Relaxed structures from a DFT study of Al on Hf's site in a stack of orthorhombic Hf0.5Zr0.5O2 between TiN(111) electrodes

They can include metastable forms and reference structures, such as a clean host or a free molecule. Learned potentials proposed many of the starting structures, and made any amorphous part.

A periodic cell (Hf36N60O144Ti80Zr36), relaxed in HSE06:
356
Lattice="15.1531 0 0 0 10.5307 0 -2.4378 1.1262 24.9902" pbc="T T T"
Ti 8.783 0.125 0.021
Ti 11.841 0.078 0.036
Ti 5.668 0.207 0.011
Ti 5.685 5.513 -0.001
Ti 1.115 8.051 0.046
Ti 4.105 8.094 0.046
Ti 10.263 8.118 0.044
Ti 2.724 0.21 0.113
Ti 1.106 2.765 0.062
Ti 10.167 2.767 0.054
Ti 4.087 2.858 0.057
Ti 2.727 5.449 0.091
N 10.248 6.316 1.016
N 10.286 1.029 1.103
N 4.185 1.123 1.143
N 7.212 1.113 1.062
N 13.284 1.085 1.112
N 2.614 3.7 1.144
N 5.67 3.744 1.087
N 8.732 3.722 1.084
N 11.734 3.666 1.094
N 14.763 3.7 1.112
N 1.146 6.302 1.145
N 13.266 6.328 1.095
N 7.202 6.368 1.089
N 8.728 8.949 1.1
N 11.757 8.926 1.125
N 2.631 8.979 1.146
N 5.671 9.002 1.111
N 14.788 8.963 1.136
N 1.146 1.034 1.155
N 4.165 6.38 1.151
Ti 7.232 4.547 2.246
Ti 8.713 7.228 2.238
Ti 5.644 1.948 2.288
Ti 14.768 1.908 2.331
Ti 2.639 1.977 2.323
Ti 8.704 1.986 2.267
Ti 11.791 1.976 2.288
Ti 1.16 4.567 2.338
Ti 4.151 4.633 2.305
Ti 10.233 4.607 2.251
Ti 13.261 4.553 2.283
Ti 5.672 7.216 2.265
Ti 11.791 7.23 2.277
Ti 14.756 7.156 2.34
Ti 2.632 7.253 2.319
Ti 7.237 9.835 2.254
Ti 13.256 9.812 2.288
Ti 1.12 9.861 2.332
Ti 4.196 9.891 2.298
Ti 10.218 9.863 2.317
N 5.69 0.227 3.513
N 8.73 0.203 3.506
N 11.763 0.19 3.536
N 7.206 2.836 3.495
N 10.242 2.825 3.515
N 13.263 2.827 3.55
N 5.684 5.482 3.509
N 8.728 5.459 3.489
N 11.755 5.454 3.517
N 4.158 8.093 3.549
N 7.217 8.102 3.502
N 10.247 8.079 3.516
N 2.646 0.196 3.565
N 14.77 0.204 3.57
N 1.125 2.829 3.566
N 4.155 2.834 3.553
N 2.644 5.463 3.568
N 14.772 5.464 3.557
N 1.125 8.096 3.565
N 13.258 8.086 3.555
Ti 7.234 1.03 4.702
Ti 8.721 3.71 4.731
Ti 7.209 6.312 4.707
Ti 8.713 8.96 4.739
Ti 13.238 1.038 4.817
Ti 1.147 1.099 4.842
Ti 4.14 1.05 4.806
Ti 10.232 1.085 4.769
Ti -0.401 3.727 4.758
Ti 2.679 3.711 4.819
Ti 5.679 3.714 4.757
Ti 11.738 3.712 4.784
Ti 4.132 6.307 4.797
Ti 13.235 6.307 4.812
Ti 1.161 6.358 4.828
Ti 10.231 6.364 4.76
Ti -0.394 8.988 4.769
Ti 2.689 8.984 4.807
Ti 5.691 8.996 4.757
Ti 11.738 8.982 4.802
N 8.71 1.945 5.917
N 5.733 1.966 5.928
N 7.21 4.598 5.853
N 10.237 4.558 5.931
N 5.707 7.23 5.921
N 8.711 7.195 5.914
N 4.19 9.829 5.937
N 10.225 9.824 5.928
N 7.201 9.9 5.894
N 2.675 1.919 5.998
N -0.407 1.964 5.981
N 11.755 1.975 5.951
N 1.137 4.593 5.982
N 4.194 4.571 5.975
N 13.206 4.607 5.984
N -0.411 7.229 5.968
N 2.668 7.194 5.985
N 11.747 7.238 5.957
N 1.126 9.86 5.989
N 13.198 9.875 5.989
Ti 7.261 2.912 6.996
Ti 5.765 5.436 6.982
Ti 8.69 5.42 7.009
Ti 7.256 8.159 6.968
Ti 5.664 10.747 6.996
Ti 8.718 10.718 7.002
Ti 1.128 2.833 7.115
Ti 4.225 2.835 7.127
Ti 10.25 2.783 7.074
Ti 13.312 2.908 7.085
Ti 2.683 5.403 7.135
Ti -0.438 5.458 7.101
Ti 11.676 5.527 7.083
Ti 10.241 8.047 7.076
Ti 1.108 8.098 7.106
Ti 4.224 8.132 7.079
Ti 13.294 8.171 7.079
Ti -0.476 10.721 7.119
Ti 2.731 10.655 7.141
Ti 11.659 10.806 7.107
O 7.199 6.38 8.142
O 5.842 9.038 8.117
O 5.869 3.716 8.171
O 1.27 1.137 8.305
O 1.23 6.437 8.32
O -0.495 3.585 8.365
O 8.745 3.606 8.421
O 9.971 6.261 8.438
O -0.511 8.849 8.359
O 4.235 0.927 8.467
O 9.873 1.016 8.489
O 8.757 8.795 8.473
Zr 2.671 2.319 9.536
Zr 10.495 4.468 9.516
Zr 0.743 4.772 9.541
Zr 10.506 9.751 9.525
Zr 0.71 10.04 9.544
Zr 2.605 7.61 9.56
Zr 8.088 1.83 9.747
Zr 13.081 1.611 9.82
Zr 4.909 4.397 9.825
Zr 13.063 6.902 9.83
Zr 8.079 7.102 9.799
Zr 4.818 9.653 9.757
O 6.678 0.601 10.633
O 11.681 3.132 10.693
O 6.621 3.168 10.719
O 6.654 5.846 10.712
O 6.595 8.437 10.706
O 11.655 8.395 10.696
O 11.688 0.499 10.848
O 11.683 5.764 10.837
O 1.756 0.752 10.986
O 1.338 3.294 10.959
O -0.838 5.493 11.04
O 9.161 5.731 11.034
O 1.741 6.017 11.009
O 1.285 8.579 11.001
O 9.148 3.062 11.145
O -0.835 10.746 11.073
O 9.168 10.988 11.054
O 3.997 2.898 11.154
O 3.947 8.159 11.223
O 9.112 8.307 11.238
O 13.99 2.733 11.399
O 13.957 7.989 11.421
O 4.37 5.429 11.595
O 4.374 10.697 11.556
Hf 5.516 1.787 12.008
Hf 12.881 4.344 12.026
Hf 7.739 4.455 11.967
Hf 5.49 7.07 12.024
Hf 12.871 9.617 12.048
Hf 7.728 9.725 11.952
Hf 10.549 1.802 12.059
Hf 2.688 4.451 12.134
Hf 10.555 7.06 12.078
Hf 2.691 9.71 12.125
Hf 0.456 1.794 12.188
Hf 0.443 7.066 12.204
O 6.855 0.633 13.259
O 11.517 3.205 13.3
O 6.462 3.268 13.268
O 11.864 5.824 13.327
O 6.857 5.899 13.283
O 6.454 8.539 13.269
O 11.509 8.471 13.307
O 11.859 11.094 13.334
O 1.428 3.152 13.454
O 1.734 5.782 13.48
O 1.424 8.417 13.475
O 1.737 11.053 13.472
O 9.485 1.325 13.797
O -1.252 3.92 13.844
O 8.851 3.961 13.751
O 9.487 6.582 13.805
O 8.83 9.24 13.781
O -0.639 1.248 13.908
O 4.495 1.375 13.901
O 3.772 3.933 13.905
O -0.643 6.512 13.917
O 4.495 6.646 13.925
O -1.257 9.187 13.856
O 3.768 9.208 13.92
Zr 7.817 2.223 14.575
Zr 12.879 2.172 14.633
Zr 10.487 4.812 14.611
Zr 5.431 4.85 14.571
Zr 12.879 7.442 14.64
Zr 7.814 7.49 14.574
Zr 5.426 10.113 14.569
Zr 10.473 10.085 14.614
Zr 2.816 2.162 14.71
Zr 0.373 4.78 14.737
Zr 2.811 7.431 14.721
Zr 0.381 10.05 14.734
O 6.467 3.478 15.849
O 6.836 0.837 15.864
O 11.851 0.836 15.91
O 11.508 3.464 15.885
O 6.84 6.1 15.87
O 11.852 6.098 15.903
O 6.458 8.74 15.856
O 11.502 8.731 15.886
O 1.747 0.843 15.994
O 1.409 3.466 16.015
O 1.745 6.109 16.002
O 1.404 8.735 16.025
O 8.857 2.808 16.342
O 8.85 8.069 16.349
O -1.251 2.786 16.406
O 3.804 2.796 16.437
O 4.423 5.416 16.368
O 9.475 5.417 16.382
O -1.257 8.048 16.413
O 3.799 8.064 16.447
O 4.422 10.683 16.366
O 9.467 10.691 16.384
O -0.645 5.42 16.471
O -0.647 10.686 16.468
Hf 5.474 1.877 17.116
Hf 7.806 4.507 17.141
Hf 5.474 7.144 17.114
Hf 10.49 7.148 17.146
Hf 7.799 9.777 17.141
Hf 0.399 1.875 17.25
Hf 10.488 1.881 17.157
Hf 2.779 4.522 17.215
Hf 12.844 4.502 17.18
Hf 2.781 9.788 17.218
Hf 12.841 9.769 17.181
Hf 0.398 7.142 17.258
O 6.487 3.216 18.411
O 6.793 5.86 18.446
O 6.475 8.486 18.433
O 11.496 3.241 18.456
O 1.711 5.803 18.52
O 11.82 5.87 18.46
O 11.496 8.5 18.451
O 1.711 11.072 18.513
O 6.788 11.125 18.46
O 11.815 11.133 18.468
O 1.425 3.175 18.58
O 1.428 8.441 18.585
O 4.402 1.334 18.808
O 4.4 6.603 18.798
O 9.435 1.362 18.897
O 3.81 3.947 18.921
O -1.273 3.961 18.921
O 8.824 3.974 18.929
O 9.438 6.611 18.886
O -1.275 9.227 18.921
O 3.809 9.222 18.935
O 8.824 9.243 18.9
O -0.66 1.328 18.993
O -0.658 6.594 18.999
Zr 7.802 2.218 19.748
Zr 12.852 2.231 19.736
Zr 5.418 4.865 19.681
Zr 10.45 4.877 19.716
Zr 7.811 7.471 19.718
Zr 12.846 7.499 19.733
Zr 5.406 10.144 19.711
Zr 10.441 10.136 19.724
Zr 2.844 2.161 19.777
Zr 0.355 4.811 19.791
Zr 2.853 7.426 19.78
Zr 0.356 10.077 19.786
O 6.406 3.545 20.996
O 1.667 11.477 21.038
O 11.392 3.54 21.078
O 4.185 5.747 21.148
O 6.74 6.147 21.107
O 1.674 6.21 21.054
O 11.85 6.168 21.072
O 6.403 8.79 21.07
O 11.416 8.809 21.071
O 6.717 11.43 21.118
O 11.871 11.44 21.087
O 1.383 3.586 21.227
O 1.375 8.848 21.225
O 4.17 11.017 21.17
O 8.886 8.194 21.348
O -1.287 2.961 21.417
O 3.834 3.065 21.419
O 9.377 5.607 21.404
O -1.281 8.224 21.415
O 3.83 8.315 21.428
O 9.403 10.893 21.385
O 8.82 2.916 21.47
O -0.741 5.515 21.477
O -0.73 10.78 21.478
Hf 0.252 1.923 22.201
Hf 7.846 4.593 22.188
Hf 2.815 4.709 22.23
Hf 0.243 7.18 22.208
Hf 5.324 7.228 22.235
Hf 7.867 9.8 22.15
Hf 2.796 9.949 22.222
Hf 5.312 2.015 22.252
Hf 10.458 1.999 22.272
Hf 12.776 4.634 22.294
Hf 10.439 7.251 22.279
Hf 12.791 9.887 22.28
O 12.221 3.06 23.649
O 11.063 5.677 23.628
O 12.24 8.317 23.641
O 10.999 10.964 23.643
O 6.399 3.075 23.66
O 4.665 5.733 23.655
O 1.681 5.765 23.686
O 1.679 11.058 23.673
O 4.804 11.088 23.682
O 7.8 11.005 23.798
O 0.24 3.078 23.857
O 0.25 8.361 23.857
Ti 10.8 3.995 24.94
Ti 4.784 4.054 24.935
Ti 12.358 1.387 24.977
Ti 9.38 6.502 24.986
Ti 6.207 6.589 24.973
Ti 12.365 6.664 24.969
Ti 4.713 9.344 24.952
Ti 10.879 9.254 24.965

A periodic cell (AlHf35N60O144Ti80Zr36), relaxed in HSE06:
356
Lattice="15.1531 0 0 0 10.5307 0 -2.4378 1.1262 24.9902" pbc="T T T"
Ti 8.791 0.108 0.022
Ti 11.849 0.067 0.041
Ti 5.673 0.194 0.007
Ti 11.826 5.365 0.001
Ti 1.122 8.038 0.035
Ti 4.108 8.075 0.041
Ti 10.269 8.109 0.049
Ti 2.735 0.199 0.111
Ti 1.11 2.753 0.056
Ti 4.095 2.844 0.056
Ti 10.171 2.758 0.054
Ti 2.739 5.443 0.083
N 10.256 6.305 1.022
N 10.291 1.018 1.105
N 4.191 1.111 1.141
N 7.217 1.102 1.063
N 13.294 1.075 1.111
N 2.622 3.69 1.137
N 5.677 3.732 1.083
N 8.741 3.713 1.087
N 11.738 3.659 1.092
N 14.772 3.693 1.109
N 1.154 6.291 1.141
N 13.274 6.32 1.095
N 4.169 6.365 1.149
N 7.209 6.357 1.088
N 8.738 8.936 1.105
N 11.762 8.918 1.126
N 2.641 8.967 1.141
N 5.676 8.989 1.108
N 14.797 8.954 1.133
N 1.156 1.025 1.153
Ti 7.236 4.534 2.242
Ti 8.717 7.223 2.248
Ti 5.647 1.936 2.285
Ti 14.777 1.897 2.33
Ti 2.648 1.963 2.321
Ti 8.708 1.981 2.271
Ti 11.806 1.971 2.279
Ti 13.27 4.544 2.28
Ti 1.173 4.556 2.334
Ti 4.16 4.625 2.305
Ti 10.237 4.59 2.26
Ti 14.764 7.142 2.339
Ti 2.64 7.241 2.316
Ti 5.672 7.2 2.263
Ti 11.807 7.222 2.269
Ti 7.247 9.822 2.251
Ti 10.22 9.848 2.326
Ti 13.261 9.803 2.289
Ti 1.126 9.85 2.326
Ti 4.208 9.882 2.297
N 5.698 0.215 3.516
N 8.736 0.193 3.508
N 11.767 0.179 3.538
N 7.215 2.822 3.499
N 10.248 2.812 3.519
N 13.269 2.815 3.547
N 8.733 5.447 3.492
N 11.76 5.442 3.518
N 5.691 5.47 3.511
N 7.223 8.089 3.507
N 10.254 8.066 3.519
N 2.654 0.185 3.563
N 14.778 0.193 3.57
N 1.135 2.817 3.563
N 4.164 2.823 3.554
N 2.652 5.452 3.565
N 14.782 5.453 3.553
N 1.133 8.084 3.563
N 4.165 8.08 3.551
N 13.265 8.075 3.552
Ti 7.245 1.004 4.711
Ti 8.725 3.714 4.739
Ti 7.217 6.292 4.71
Ti 4.144 1.034 4.81
Ti 13.242 1.024 4.813
Ti 1.155 1.087 4.842
Ti 10.249 1.092 4.762
Ti -0.393 3.712 4.753
Ti 2.684 3.707 4.82
Ti 5.691 3.698 4.757
Ti 11.744 3.687 4.786
Ti 1.169 6.346 4.825
Ti 4.13 6.288 4.804
Ti 13.238 6.296 4.808
Ti 10.247 6.368 4.753
Ti -0.387 8.974 4.764
Ti 2.7 8.979 4.809
Ti 5.698 8.976 4.759
Ti 8.716 8.96 4.751
Ti 11.74 8.957 4.808
N 8.719 1.924 5.923
N 5.741 1.953 5.933
N 10.24 4.543 5.935
N 7.212 4.582 5.851
N 5.718 7.215 5.93
N 8.723 7.175 5.919
N 4.194 9.817 5.938
N 10.224 9.813 5.93
N 7.197 9.889 5.895
N 2.679 1.905 6.004
N -0.402 1.952 5.979
N 11.766 1.962 5.951
N 1.147 4.582 5.98
N 4.203 4.56 5.981
N 13.211 4.593 5.979
N -0.402 7.216 5.963
N 2.673 7.18 5.992
N 11.763 7.223 5.956
N 1.135 9.848 5.989
N 13.201 9.863 5.99
Ti 7.275 2.905 6.999
Ti 5.781 5.418 6.981
Ti 8.69 5.383 7.019
Ti 7.278 8.164 6.972
Ti 5.666 10.732 6.994
Ti 8.722 10.671 7.025
Ti 10.258 2.732 7.099
Ti 1.13 2.825 7.114
Ti 4.225 2.827 7.123
Ti 13.316 2.897 7.078
Ti -0.427 5.442 7.086
Ti 11.673 5.515 7.066
Ti 10.259 7.994 7.101
Ti 1.111 8.09 7.101
Ti 4.232 8.126 7.082
Ti 13.303 8.16 7.073
Ti -0.467 10.71 7.109
Ti 11.645 10.795 7.099
Ti 2.686 5.381 7.151
Ti 2.736 10.629 7.16
O 5.851 9.025 8.135
O 5.875 3.702 8.181
O 7.232 6.363 8.153
O 1.268 1.135 8.305
O 1.214 6.435 8.325
O -0.503 3.578 8.369
O 8.742 3.62 8.413
O 10.042 6.242 8.393
O -0.508 8.845 8.359
O 4.24 0.938 8.465
O 9.92 1.024 8.465
O 8.743 8.811 8.457
Zr 2.668 2.326 9.533
Zr 10.46 4.479 9.541
Zr 0.735 4.776 9.543
Zr 10.479 9.769 9.535
Zr 2.595 7.622 9.559
Zr 0.69 10.059 9.552
Zr 13.085 1.652 9.838
Zr 8.059 1.871 9.768
Zr 4.911 4.43 9.816
Zr 13.041 6.96 9.846
Zr 8.006 7.155 9.833
Zr 4.809 9.686 9.754
O 6.66 0.636 10.646
O 6.626 3.204 10.739
O 11.691 3.168 10.699
O 6.616 5.881 10.74
O 11.65 8.427 10.704
O 6.584 8.469 10.73
O 11.679 0.534 10.836
O 11.665 5.799 10.827
O 9.152 0.503 11.043
O 1.738 0.778 10.987
O 1.351 3.32 10.977
O -0.858 5.537 11.003
O 9.126 5.78 11.013
O 1.721 6.04 10.984
O 1.29 8.604 10.992
O 4.007 2.934 11.117
O 9.161 3.12 11.123
O -0.848 10.788 11.067
O 3.942 8.198 11.204
O 9.115 8.362 11.21
O 14.007 2.777 11.389
O 13.966 8.04 11.392
O 4.35 10.737 11.545
O 4.319 5.482 11.551
Hf 5.493 1.82 12.029
Hf 12.896 4.383 12.045
Hf 7.722 4.49 12.003
Hf 7.723 9.76 11.974
Hf 10.544 1.836 12.06
Hf 2.672 4.487 12.142
Hf 5.45 7.092 12.061
Hf 10.534 7.089 12.082
Hf 2.675 9.746 12.138
Hf 12.867 9.651 12.054
Hf 0.462 1.829 12.215
Hf 0.436 7.087 12.205
O 6.839 0.654 13.267
O 11.51 3.233 13.297
O 6.459 3.285 13.286
O 11.831 5.848 13.319
O 6.819 5.91 13.315
O 11.502 8.492 13.305
O 6.448 8.561 13.279
O 11.841 11.12 13.324
O 1.72 5.795 13.438
O 1.41 3.178 13.517
O 1.407 8.444 13.469
O 1.719 11.075 13.477
O 8.851 3.98 13.743
O 9.466 1.348 13.781
O -1.255 3.95 13.839
O 9.451 6.602 13.785
O -1.265 9.215 13.844
O 8.824 9.257 13.775
O -0.669 1.269 13.883
O 4.481 1.413 13.9
O 3.782 3.961 13.856
O -0.685 6.52 13.862
O 4.471 6.662 13.928
O 3.771 9.243 13.897
Zr 7.809 2.248 14.587
Zr 12.88 2.218 14.627
Zr 10.479 4.839 14.614
Zr 5.367 4.872 14.65
Zr 7.782 7.504 14.59
Zr 12.883 7.459 14.636
Zr 5.415 10.145 14.573
Zr 10.467 10.108 14.613
Zr 2.787 7.475 14.731
Zr 0.361 10.097 14.742
Zr 2.836 2.245 14.774
Zr 0.415 4.817 14.804
O 1.549 6.317 15.83
O 6.826 0.868 15.874
O 11.842 0.871 15.905
O 6.481 3.515 15.87
O 11.512 3.494 15.887
O 6.777 6.129 15.899
O 11.82 6.135 15.897
O 6.442 8.772 15.861
O 11.491 8.766 15.89
O 1.718 0.956 16.004
O 1.417 8.861 16.033
O 1.557 3.662 16.146
O 8.864 2.828 16.34
O 8.837 8.083 16.342
O 4.394 10.739 16.34
O -1.199 2.846 16.358
O 3.863 2.881 16.434
O 4.268 5.449 16.403
O 9.446 5.446 16.367
O -1.252 8.094 16.379
O 9.452 10.707 16.375
O -0.704 5.47 16.464
O 3.786 8.111 16.453
O -0.668 10.739 16.463
Hf 5.468 1.904 17.129
Hf 5.415 7.145 17.135
Hf 10.478 7.174 17.148
Hf 7.788 9.786 17.144
Hf 10.479 1.89 17.159
Hf 7.807 4.527 17.161
Hf 12.842 4.52 17.182
Hf 0.4 7.171 17.233
Hf 2.787 9.844 17.221
Hf 12.844 9.792 17.173
Hf 0.397 1.939 17.277
Al 2.925 4.452 17.259
O 1.795 5.722 18.332
O 6.487 3.21 18.429
O 6.473 8.483 18.431
O 11.491 3.242 18.456
O 6.782 5.839 18.464
O 11.824 5.878 18.461
O 11.504 8.496 18.453
O 1.699 11.074 18.515
O 6.787 11.121 18.473
O 11.805 11.13 18.467
O 1.429 8.437 18.58
O 1.342 3.113 18.7
O 4.387 1.319 18.801
O 3.769 3.955 18.836
O 9.432 1.351 18.898
O -1.268 3.945 18.905
O 8.832 3.964 18.932
O 4.453 6.625 18.866
O 9.429 6.599 18.88
O -1.265 9.201 18.904
O 3.809 9.224 18.924
O 8.828 9.23 18.891
O -0.692 1.296 18.98
O -0.619 6.571 18.991
Zr 12.85 2.227 19.729
Zr 0.431 4.802 19.695
Zr 5.37 4.823 19.668
Zr 10.455 4.871 19.713
Zr 2.845 7.412 19.728
Zr 7.793 7.453 19.714
Zr 12.869 7.478 19.718
Zr 5.405 10.132 19.711
Zr 10.441 10.12 19.718
Zr 2.824 2.165 19.763
Zr 7.804 2.208 19.753
Zr 0.355 10.066 19.776
O 6.413 3.535 21
O 1.684 6.18 20.977
O 1.678 11.454 21.038
O 11.399 3.529 21.073
O 6.751 6.14 21.121
O 11.864 6.154 21.071
O 6.403 8.778 21.071
O 11.425 8.791 21.067
O 6.726 11.42 21.125
O 11.878 11.423 21.089
O 1.389 3.57 21.246
O 4.202 5.7 21.178
O 1.373 8.822 21.212
O 4.189 10.987 21.19
O 8.891 8.184 21.343
O -1.292 2.931 21.422
O 3.859 3.058 21.369
O 9.387 5.597 21.404
O -1.271 8.201 21.406
O 3.821 8.283 21.407
O 9.408 10.88 21.385
O 8.829 2.908 21.473
O -0.715 5.489 21.451
O -0.717 10.761 21.477
Hf 7.872 9.788 22.146
Hf 0.262 1.915 22.19
Hf 5.318 2.005 22.244
Hf 7.848 4.585 22.179
Hf 2.812 4.676 22.222
Hf 0.262 7.146 22.177
Hf 5.317 7.212 22.22
Hf 2.794 9.92 22.205
Hf 10.467 1.987 22.266
Hf 12.812 4.616 22.266
Hf 10.45 7.239 22.266
Hf 12.805 9.866 22.266
O 12.228 3.056 23.646
O 11.05 5.682 23.638
O 12.247 8.307 23.636
O 6.401 3.059 23.664
O 4.697 5.742 23.674
O 1.688 5.765 23.657
O 1.697 11.036 23.674
O 10.991 10.963 23.651
O 4.823 11.087 23.696
O 0.253 8.335 23.841
O 7.81 10.986 23.8
O 0.245 3.06 23.855
Ti 4.799 4.043 24.933
Ti 10.81 3.991 24.937
Ti 12.362 1.386 24.974
Ti 3.253 6.632 24.984
Ti 6.216 6.577 24.98
Ti 12.365 6.664 24.966
Ti 10.891 9.248 24.965
Ti 4.724 9.337 24.955
